Relaxed surfaces of V4C3 (Cmmm)

Miller indices refer to the conventional cell with roughly a = 5.7 Å, b = 8.1 Å, c = 2.9 Å. A slab's termination, or an adsorbate's site, needn't be the most stable one. Unless it was free, the lattice is the bulk crystal's, which may come from another functional.

A (201) slab (18 C and 24 V atoms), relaxed in PBEsol:
42
Lattice="5.7719 0 0 -0.0421 5.7718 0 0 0 24.7887" pbc="T T F"
C 3.608 0.715 7.171
C 0.689 3.613 7.171
C 3.585 3.611 7.251
V 2.211 2.227 7.409
V 4.972 2.232 7.427
V 2.195 4.988 7.427
V 4.961 4.997 7.498
C 5.022 2.159 9.342
V 3.567 3.594 9.328
C 2.122 5.037 9.342
V 0.714 0.719 9.354
V 3.553 0.75 9.375
C 2.139 2.154 9.363
V 0.725 3.558 9.375
V 2.094 2.11 11.332
C 0.688 0.693 11.384
C 3.575 0.699 11.377
V 5.059 2.094 11.375
C 0.673 3.58 11.377
V 2.057 5.074 11.375
V 5.019 5.055 11.404
V 0.644 0.648 13.385
V 3.605 0.63 13.414
C 4.989 2.123 13.411
V 0.604 3.61 13.414
C 2.087 5.004 13.411
C 4.974 5.01 13.405
V 3.568 3.594 13.457
C 3.54 0.666 15.447
V 4.938 2.146 15.414
C 0.641 3.545 15.447
C 3.523 3.549 15.425
V 2.109 4.953 15.414
V 4.948 4.984 15.435
V 2.095 2.11 15.461
V 0.701 0.706 17.29
V 3.467 0.715 17.361
V 0.69 3.472 17.361
V 3.451 3.476 17.38
C 2.077 2.092 17.538
C 4.974 2.091 17.618
C 2.054 4.989 17.618

A (010) slab (12 C and 16 V atoms), relaxed in PBEsol with the first 14 atoms held:
28
Lattice="2.8923 0 0 0 5.7168 0 0 0 28.9614" pbc="T T F"
C 0 1.429 11.441
V 1.446 2.858 11.376
C 0 4.288 11.441
V 1.446 0 11.505
C 1.446 0 13.489
V 0 1.385 13.489
V 0 4.332 13.489
V 1.446 0 15.472
C 0 1.429 15.537
C 0 4.288 15.537
V 1.446 2.858 15.602
V 0 1.474 17.585
C 1.446 2.858 17.585
V 0 4.243 17.585
C 0 1.42 7.292
C 0 4.297 7.292
V 1.446 0 7.453
V 1.446 2.858 7.458
V 0 1.459 9.407
C 1.446 2.858 9.405
V 0 4.258 9.407
V 1.446 2.858 19.54
V 1.446 0 19.66
C 0 1.429 19.657
C 0 4.288 19.657
V 0 1.348 21.58
V 0 4.369 21.58
C 1.446 0 21.811
